Relaxed structures: Im-3m Fe(110) on C2/m Sc2Si2O7(010)

5 cells of Fe(110) on 1 of Sc2Si2O7(010), with [1-13] along [001]; the film is strained by +4.7% and −1.4% in the plane and −1.8% along its normal. The learned potential PET-MAD placed the film on the substrate, for up to three pairs of terminations. DFT then relaxed up to 6 Å on each side of the interface, with the rest of the substrate held and the rest of the film rigid, and the same atoms of each slab alone.

The interface (30 Fe, 35 O, 10 Sc and 10 Si atoms), relaxed in r2SCAN+rVV10:
85
Lattice="4.681 0 0 -1.4331 6.3531 0 0 0 46.08" pbc="T T F"
O 0.714 1.758 7.119
O 2.531 4.596 7.116
Sc 3.964 3.176 7.2
O 2.34 0 8.307
Si 1.558 1.4 8.445
Si 1.691 4.953 8.444
O 2.842 2.424 8.646
O 0.404 3.931 8.647
O 0.653 1.441 9.819
O 2.595 4.913 9.819
Sc -0.717 3.177 10.225
Sc 0 0.001 11.155
O 3.315 1.674 11.471
O -0.068 4.68 11.472
O 1.155 0.674 12.799
Si 2.374 1.752 12.799
O 1.624 3.177 12.799
Si 0.874 4.601 12.799
O 2.093 5.679 12.799
O 3.303 1.675 14.139
O -0.055 4.678 14.139
Sc 0 0 14.419
Sc -0.716 3.177 15.427
O 0.662 1.502 15.707
O 2.586 4.851 15.707
O 2.341 0 17.047
Si 1.591 1.424 17.047
O 2.809 2.503 17.047
O 0.439 3.85 17.047
Si 1.657 4.929 17.047
O 0.662 1.502 18.387
O 2.586 4.851 18.387
Sc -0.716 3.177 18.667
Sc 0 0 19.675
O 3.303 1.675 19.955
O -0.055 4.678 19.955
O 1.155 0.674 21.295
Si 2.374 1.752 21.295
O 1.624 3.177 21.295
Si 0.874 4.601 21.295
O 2.093 5.679 21.295
O 3.312 1.676 22.626
O -0.059 4.68 22.629
Sc 3.245 6.349 22.926
Sc -0.707 3.177 23.892
O 0.632 1.45 24.246
O 2.633 4.892 24.272
O 2.783 2.468 25.457
O 0.464 3.879 25.485
Si 1.563 1.387 25.589
Si 1.7 4.947 25.618
O 0.924 6.35 25.668
O 0.657 1.578 26.925
Sc 3.955 3.139 26.964
O 2.592 4.755 26.977
Fe 0.431 1.405 28.932
Fe 3.199 5.206 28.906
Fe 2.534 0.161 29.14
Fe 0.684 3.992 29.32
Fe 2.943 2.631 29.404
Fe 3.786 0.777 31.106
Fe -0.182 5.851 31.079
Fe 1.577 2.012 31.183
Fe -0.525 3.324 31.239
Fe 2.015 4.606 31.156
Fe 2.51 0.14 33.138
Fe 0.34 1.407 33.164
Fe 2.864 2.678 33.178
Fe 0.735 3.96 33.183
Fe 3.251 5.231 33.154
Fe 3.772 0.779 35.164
Fe 1.613 2.05 35.164
Fe -0.545 3.32 35.164
Fe 1.976 4.591 35.164
Fe -0.183 5.862 35.164
Fe 2.511 0.144 37.147
Fe 0.352 1.414 37.147
Fe 2.874 2.685 37.147
Fe 0.716 3.956 37.147
Fe 3.238 5.226 37.147
Fe 3.772 0.779 39.129
Fe 1.613 2.05 39.129
Fe -0.545 3.32 39.129
Fe 1.976 4.591 39.129
Fe -0.183 5.862 39.129

The slab of C2/m Sc2Si2O7(010) alone (35 O, 10 Sc and 10 Si atoms), relaxed in r2SCAN+rVV10:
55
Lattice="4.681 0 0 -1.4331 6.3531 0 0 0 33.6" pbc="T T F"
O 0.714 1.758 6.872
O 2.531 4.596 6.869
Sc 3.964 3.176 6.953
O 2.34 0 8.059
Si 1.558 1.4 8.198
Si 1.691 4.953 8.197
O 2.842 2.424 8.399
O 0.404 3.931 8.4
O 0.653 1.441 9.571
O 2.595 4.913 9.571
Sc -0.717 3.177 9.978
Sc 0 0.001 10.908
O 3.315 1.674 11.224
O -0.068 4.68 11.225
O 1.155 0.674 12.552
Si 2.374 1.752 12.552
O 1.624 3.177 12.552
Si 0.874 4.601 12.552
O 2.093 5.679 12.552
O 3.303 1.675 13.892
O -0.055 4.678 13.892
Sc 0 0 14.171
Sc -0.716 3.177 15.18
O 0.662 1.502 15.46
O 2.586 4.851 15.46
O 2.341 0 16.8
Si 1.591 1.424 16.8
O 2.809 2.503 16.8
O 0.439 3.85 16.8
Si 1.657 4.929 16.8
O 0.662 1.502 18.14
O 2.586 4.851 18.14
Sc -0.716 3.177 18.42
Sc 0 0 19.428
O 3.303 1.675 19.708
O -0.055 4.678 19.708
O 1.155 0.674 21.048
Si 2.374 1.752 21.048
O 1.624 3.177 21.048
Si 0.874 4.601 21.048
O 2.093 5.679 21.048
O 3.317 1.671 22.375
O -0.068 4.681 22.375
Sc -1.433 6.352 22.692
Sc -0.716 3.176 23.619
O 0.657 1.442 24.027
O 2.592 4.909 24.027
O 2.846 2.422 25.201
O 0.403 3.929 25.201
Si 1.56 1.4 25.402
Si 1.69 4.951 25.402
O 0.908 6.352 25.548
O 0.716 1.758 26.73
Sc -0.716 3.175 26.65
O 2.534 4.593 26.729

The strained slab of Im-3m Fe(110) alone (30 Fe atoms), relaxed in r2SCAN+rVV10:
30
Lattice="4.681 0 0 -1.4331 6.3531 0 0 0 23.04" pbc="T T F"
Fe 2.524 0.826 6.566
Fe 0.365 2.097 6.566
Fe 2.887 3.368 6.566
Fe 0.728 4.638 6.566
Fe 3.25 5.909 6.566
Fe 1.263 0.191 8.525
Fe 3.785 1.462 8.525
Fe 1.626 2.732 8.525
Fe -0.533 4.003 8.525
Fe 1.989 5.274 8.525
Fe 2.524 0.826 10.522
Fe 0.365 2.097 10.522
Fe 2.887 3.368 10.522
Fe 0.728 4.638 10.522
Fe 3.25 5.909 10.522
Fe 1.263 0.191 12.511
Fe 3.785 1.462 12.511
Fe 1.626 2.732 12.511
Fe -0.533 4.003 12.511
Fe 1.989 5.274 12.511
Fe 2.524 0.826 14.494
Fe 0.365 2.097 14.494
Fe 2.887 3.368 14.494
Fe 0.728 4.638 14.494
Fe 3.25 5.909 14.494
Fe 1.263 0.191 16.476
Fe 3.785 1.462 16.476
Fe 1.626 2.732 16.476
Fe -0.533 4.003 16.476
Fe 1.989 5.274 16.476
